Relaxed structures from a DFT study of the reaction SiH4(g) → SiH3* + H* (dissociative adsorption) at the two atoms of one dimer (bare Si and bare Si) on clean Si(001)-2×1, with one Sb atom in the nearest like top site that isn't bonded to the site

They can include metastable forms and reference structures, such as a clean host or a free molecule. Learned potentials proposed many of the starting structures, and made any amorphous part.

A slab (H36SbSi112, net moment 1 μB), relaxed in r2SCAN+rVV10 with the first 64 atoms held:
149
Lattice="15.3748 0 0 0 15.3748 0 0 0 25" pbc="T T F"
H 1.922 0.789 6
H 5.766 0.789 6
H 9.609 0.789 6
H 13.453 0.789 6
H 1.922 3.055 6
H 5.766 3.055 6
H 9.609 3.055 6
H 13.453 3.055 6
H 1.922 4.633 6
H 5.766 4.633 6
H 9.609 4.633 6
H 13.453 4.633 6
H 1.922 6.899 6
H 5.766 6.899 6
H 9.609 6.899 6
H 13.453 6.899 6
H 1.922 8.476 6
H 5.766 8.476 6
H 9.609 8.476 6
H 13.453 8.476 6
H 1.922 10.742 6
H 5.766 10.742 6
H 9.609 10.742 6
H 13.453 10.742 6
H 1.922 12.32 6
H 5.766 12.32 6
H 9.609 12.32 6
H 13.453 12.32 6
H 1.922 14.586 6
H 5.766 14.586 6
H 9.609 14.586 6
H 13.453 14.586 6
Si 1.922 1.922 6.968
Si 5.766 1.922 6.968
Si 9.609 1.922 6.968
Si 13.453 1.922 6.968
Si 1.922 5.766 6.968
Si 5.766 5.766 6.968
Si 9.609 5.766 6.968
Si 13.453 5.766 6.968
Si 1.922 9.609 6.968
Si 5.766 9.609 6.968
Si 9.609 9.609 6.968
Si 13.453 9.609 6.968
Si 1.922 13.453 6.968
Si 5.766 13.453 6.968
Si 9.609 13.453 6.968
Si 13.453 13.453 6.968
Si 0 1.922 8.327
Si 3.844 1.922 8.327
Si 7.687 1.922 8.327
Si 11.531 1.922 8.327
Si 0 5.766 8.327
Si 3.844 5.766 8.327
Si 7.687 5.766 8.327
Si 11.531 5.766 8.327
Si 0 9.609 8.327
Si 3.844 9.609 8.327
Si 7.687 9.609 8.327
Si 11.531 9.609 8.327
Si 0 13.453 8.327
Si 3.844 13.453 8.327
Si 7.687 13.453 8.327
Si 11.531 13.453 8.327
Si 7.674 0 9.687
Si 11.583 0 9.69
Si 15.354 -0.001 9.685
Si 3.863 3.844 9.687
Si 7.636 3.845 9.685
Si 11.559 3.843 9.678
Si 15.313 3.844 9.683
Si 3.904 7.689 9.677
Si 7.673 7.688 9.684
Si 11.588 7.686 9.684
Si 15.354 7.688 9.684
Si 3.861 11.53 9.687
Si 7.625 11.53 9.683
Si 11.547 11.533 9.681
Si 15.31 11.531 9.682
Si 3.904 15.372 9.679
Si 1.951 -0.001 10.938
Si 1.893 3.845 10.943
Si 9.599 3.85 10.937
Si 1.951 7.688 10.935
Si 1.89 11.53 10.942
Si 9.582 11.534 10.939
Si 9.631 0.008 10.966
Si 9.634 7.684 10.951
Si 5.746 3.844 11.14
Si 13.428 3.843 11.142
Si 5.789 7.694 11.129
Si 13.477 7.688 11.139
Si 5.738 11.528 11.144
Si 13.422 11.53 11.138
Si 5.791 15.364 11.134
Si 13.476 15.373 11.142
Si 1.923 1.92 12.268
Si 9.641 1.947 12.273
Si 1.922 5.771 12.267
Si 9.65 5.755 12.264
Si 1.922 9.605 12.267
Si 9.617 9.616 12.26
Si 9.603 13.448 12.279
Si 1.921 13.453 12.267
Si 5.752 1.912 12.535
Si 13.45 1.918 12.549
Si 5.756 5.777 12.537
Si 13.437 5.769 12.545
Si 13.439 9.611 12.544
Si 13.45 13.448 12.549
Si 5.771 9.604 12.552
Si 5.768 13.448 12.556
Si 7.797 1.93 13.745
Si 7.816 5.761 13.728
Si 3.736 1.808 13.805
Si 11.421 1.851 13.799
Si 0.104 2.025 13.798
Si 0.093 5.654 13.789
Si 3.735 5.879 13.806
Si 11.416 5.866 13.8
Si 3.737 9.501 13.803
Si 11.42 9.486 13.809
Si 0.094 9.72 13.79
Si 7.82 9.715 13.775
Si 0.104 13.345 13.802
Si 7.788 13.305 13.823
Si 11.424 13.536 13.806
Si 3.736 13.561 13.803
Si 0.99 -0.001 14.538
Si 2.858 3.843 14.532
Si 0.958 7.686 14.52
Si 2.852 11.531 14.533
Si 10.534 11.509 14.539
Si 8.709 15.311 14.528
Si 8.666 7.729 14.678
Si 10.916 3.857 14.9
Si 10.918 0 15.22
Si 0.633 3.845 15.248
Si 3.177 7.691 15.26
Si 10.965 7.679 15.303
Si 0.628 11.527 15.254
Si 8.309 11.496 15.271
Si 3.215 15.371 15.268
Sb 8.322 3.851 15.441
H 5.934 6.487 16.21
H 5.946 8.975 16.215
H 7.996 7.711 16.383
Si 6.488 7.728 16.78
H 6.506 7.72 18.26

A slab (H36SbSi112, net moment 1 μB), relaxed in r2SCAN+rVV10 with the first 64 atoms held:
149
Lattice="15.3748 0 0 0 15.3748 0 0 0 25" pbc="T T F"
H 1.922 0.789 6
H 5.766 0.789 6
H 9.609 0.789 6
H 13.453 0.789 6
H 1.922 3.055 6
H 5.766 3.055 6
H 9.609 3.055 6
H 13.453 3.055 6
H 1.922 4.633 6
H 5.766 4.633 6
H 9.609 4.633 6
H 13.453 4.633 6
H 1.922 6.899 6
H 5.766 6.899 6
H 9.609 6.899 6
H 13.453 6.899 6
H 1.922 8.476 6
H 5.766 8.476 6
H 9.609 8.476 6
H 13.453 8.476 6
H 1.922 10.742 6
H 5.766 10.742 6
H 9.609 10.742 6
H 13.453 10.742 6
H 1.922 12.32 6
H 5.766 12.32 6
H 9.609 12.32 6
H 13.453 12.32 6
H 1.922 14.586 6
H 5.766 14.586 6
H 9.609 14.586 6
H 13.453 14.586 6
Si 1.922 1.922 6.968
Si 5.766 1.922 6.968
Si 9.609 1.922 6.968
Si 13.453 1.922 6.968
Si 1.922 5.766 6.968
Si 5.766 5.766 6.968
Si 9.609 5.766 6.968
Si 13.453 5.766 6.968
Si 1.922 9.609 6.968
Si 5.766 9.609 6.968
Si 9.609 9.609 6.968
Si 13.453 9.609 6.968
Si 1.922 13.453 6.968
Si 5.766 13.453 6.968
Si 9.609 13.453 6.968
Si 13.453 13.453 6.968
Si 0 1.922 8.327
Si 3.844 1.922 8.327
Si 7.687 1.922 8.327
Si 11.531 1.922 8.327
Si 0 5.766 8.327
Si 3.844 5.766 8.327
Si 7.687 5.766 8.327
Si 11.531 5.766 8.327
Si 0 9.609 8.327
Si 3.844 9.609 8.327
Si 7.687 9.609 8.327
Si 11.531 9.609 8.327
Si 0 13.453 8.327
Si 3.844 13.453 8.327
Si 7.687 13.453 8.327
Si 11.531 13.453 8.327
Si 7.673 -0.001 9.687
Si 11.584 0 9.69
Si 15.354 -0.001 9.685
Si 3.862 3.844 9.686
Si 7.635 3.844 9.684
Si 11.559 3.844 9.68
Si 15.312 3.844 9.683
Si 3.903 7.689 9.678
Si 7.673 7.688 9.684
Si 11.587 7.686 9.687
Si 15.355 7.688 9.684
Si 3.86 11.531 9.686
Si 7.625 11.531 9.682
Si 11.548 11.532 9.683
Si 15.31 11.531 9.681
Si 3.904 15.372 9.679
Si 1.95 -0.002 10.938
Si 1.892 3.843 10.942
Si 9.598 3.85 10.936
Si 1.951 7.688 10.938
Si 1.889 11.53 10.94
Si 9.581 11.535 10.938
Si 9.631 0.009 10.965
Si 9.633 7.684 10.955
Si 5.745 3.843 11.137
Si 13.43 3.845 11.145
Si 5.79 7.694 11.13
Si 13.479 7.688 11.14
Si 5.737 11.529 11.142
Si 13.424 11.529 11.14
Si 5.79 15.364 11.133
Si 13.477 15.373 11.142
Si 1.922 1.919 12.267
Si 9.642 1.947 12.271
Si 1.922 5.767 12.266
Si 9.647 5.753 12.268
Si 1.921 9.608 12.268
Si 9.613 9.618 12.263
Si 9.603 13.449 12.278
Si 1.92 13.453 12.266
Si 5.749 1.911 12.533
Si 13.45 1.918 12.55
Si 5.753 5.774 12.534
Si 13.445 5.771 12.55
Si 13.447 9.609 12.548
Si 13.452 13.449 12.549
Si 5.769 9.608 12.55
Si 5.765 13.448 12.555
Si 7.796 1.928 13.74
Si 7.808 5.752 13.731
Si 3.734 1.808 13.804
Si 11.42 1.852 13.799
Si 0.104 2.025 13.799
Si 0.103 5.661 13.798
Si 3.737 5.877 13.803
Si 11.418 5.861 13.8
Si 3.74 9.502 13.802
Si 11.422 9.494 13.806
Si 0.103 9.713 13.802
Si 7.811 9.725 13.779
Si 0.105 13.343 13.803
Si 7.787 13.307 13.82
Si 11.425 13.539 13.806
Si 3.734 13.56 13.802
Si 2.857 3.843 14.531
Si 0.99 7.686 14.54
Si 2.848 11.529 14.532
Si 10.535 11.514 14.54
Si 8.711 15.311 14.525
Si 0.988 15.373 14.538
Si 8.655 7.73 14.655
Si 10.916 3.856 14.907
Si 10.92 0.002 15.223
Si 0.633 3.843 15.251
Si 3.219 7.69 15.266
Si 10.952 7.681 15.282
Si 0.626 11.528 15.262
Si 8.307 11.504 15.276
Si 3.213 15.37 15.267
Sb 8.318 3.843 15.442
H 7.7 7.719 16.212
Si 8.167 7.728 17.686
H 8.925 6.482 17.896
H 8.959 8.953 17.885
H 6.886 7.745 18.431

A slab (H36SbSi112, net moment 1 μB), relaxed in r2SCAN+rVV10 with the first 64 atoms held:
149
Lattice="15.3748 0 0 0 15.3748 0 0 0 25" pbc="T T F"
H 1.922 0.789 6
H 5.766 0.789 6
H 9.609 0.789 6
H 13.453 0.789 6
H 1.922 3.055 6
H 5.766 3.055 6
H 9.609 3.055 6
H 13.453 3.055 6
H 1.922 4.633 6
H 5.766 4.633 6
H 9.609 4.633 6
H 13.453 4.633 6
H 1.922 6.899 6
H 5.766 6.899 6
H 9.609 6.899 6
H 13.453 6.899 6
H 1.922 8.476 6
H 5.766 8.476 6
H 9.609 8.476 6
H 13.453 8.476 6
H 1.922 10.742 6
H 5.766 10.742 6
H 9.609 10.742 6
H 13.453 10.742 6
H 1.922 12.32 6
H 5.766 12.32 6
H 9.609 12.32 6
H 13.453 12.32 6
H 1.922 14.586 6
H 5.766 14.586 6
H 9.609 14.586 6
H 13.453 14.586 6
Si 1.922 1.922 6.968
Si 5.766 1.922 6.968
Si 9.609 1.922 6.968
Si 13.453 1.922 6.968
Si 1.922 5.766 6.968
Si 5.766 5.766 6.968
Si 9.609 5.766 6.968
Si 13.453 5.766 6.968
Si 1.922 9.609 6.968
Si 5.766 9.609 6.968
Si 9.609 9.609 6.968
Si 13.453 9.609 6.968
Si 1.922 13.453 6.968
Si 5.766 13.453 6.968
Si 9.609 13.453 6.968
Si 13.453 13.453 6.968
Si 0 1.922 8.327
Si 3.844 1.922 8.327
Si 7.687 1.922 8.327
Si 11.531 1.922 8.327
Si 0 5.766 8.327
Si 3.844 5.766 8.327
Si 7.687 5.766 8.327
Si 11.531 5.766 8.327
Si 0 9.609 8.327
Si 3.844 9.609 8.327
Si 7.687 9.609 8.327
Si 11.531 9.609 8.327
Si 0 13.453 8.327
Si 3.844 13.453 8.327
Si 7.687 13.453 8.327
Si 11.531 13.453 8.327
Si 7.673 -0.001 9.687
Si 11.583 0 9.69
Si 15.354 -0.001 9.685
Si 3.864 3.845 9.688
Si 7.636 3.845 9.686
Si 11.558 3.843 9.678
Si 15.314 3.844 9.683
Si 3.903 7.689 9.678
Si 7.672 7.688 9.684
Si 11.587 7.686 9.684
Si 15.355 7.688 9.682
Si 3.861 11.53 9.688
Si 7.624 11.53 9.683
Si 11.546 11.533 9.681
Si 15.311 11.531 9.681
Si 3.905 15.372 9.679
Si 1.951 -0.001 10.938
Si 1.894 3.846 10.944
Si 9.599 3.85 10.937
Si 1.95 7.688 10.937
Si 1.89 11.528 10.944
Si 9.581 11.534 10.939
Si 9.63 0.009 10.966
Si 9.633 7.684 10.95
Si 13.476 -0.001 11.142
Si 5.746 3.846 11.143
Si 13.429 3.841 11.14
Si 5.789 7.694 11.131
Si 13.478 7.688 11.136
Si 5.738 11.526 11.146
Si 13.423 11.532 11.135
Si 5.791 15.364 11.134
Si 1.923 1.92 12.267
Si 9.642 1.948 12.273
Si 1.919 5.771 12.271
Si 9.651 5.755 12.264
Si 1.917 9.604 12.272
Si 9.616 9.616 12.258
Si 9.603 13.449 12.278
Si 1.921 13.453 12.267
Si 5.752 1.912 12.535
Si 13.449 1.918 12.549
Si 5.757 5.779 12.543
Si 13.439 5.767 12.54
Si 13.44 9.612 12.538
Si 13.45 13.449 12.548
Si 5.771 9.602 12.557
Si 5.767 13.447 12.556
Si 7.798 1.932 13.745
Si 7.821 5.765 13.732
Si 3.737 1.809 13.805
Si 11.421 1.854 13.799
Si 0.104 2.025 13.798
Si 0.088 5.652 13.792
Si 3.733 5.881 13.809
Si 11.42 5.863 13.796
Si 3.734 9.498 13.806
Si 11.423 9.489 13.802
Si 0.087 9.718 13.795
Si 7.823 9.711 13.778
Si 0.103 13.345 13.801
Si 7.787 13.306 13.822
Si 11.424 13.537 13.805
Si 3.736 13.56 13.804
Si 2.855 3.843 14.533
Si 0.946 7.684 14.531
Si 2.849 11.53 14.534
Si 10.537 11.509 14.537
Si 8.709 15.311 14.526
Si 0.989 15.373 14.537
Si 8.683 7.729 14.682
Si 10.923 3.858 14.907
Si 10.919 0.002 15.218
Si 0.63 3.842 15.25
Si 3.169 7.69 15.263
Si 10.989 7.681 15.298
Si 0.625 11.528 15.255
Si 8.311 11.496 15.269
Si 3.214 15.371 15.267
Sb 8.326 3.852 15.441
H 5.943 6.49 16.204
H 5.957 8.977 16.214
H 8.008 7.711 16.385
Si 6.498 7.729 16.778
H 6.513 7.718 18.257
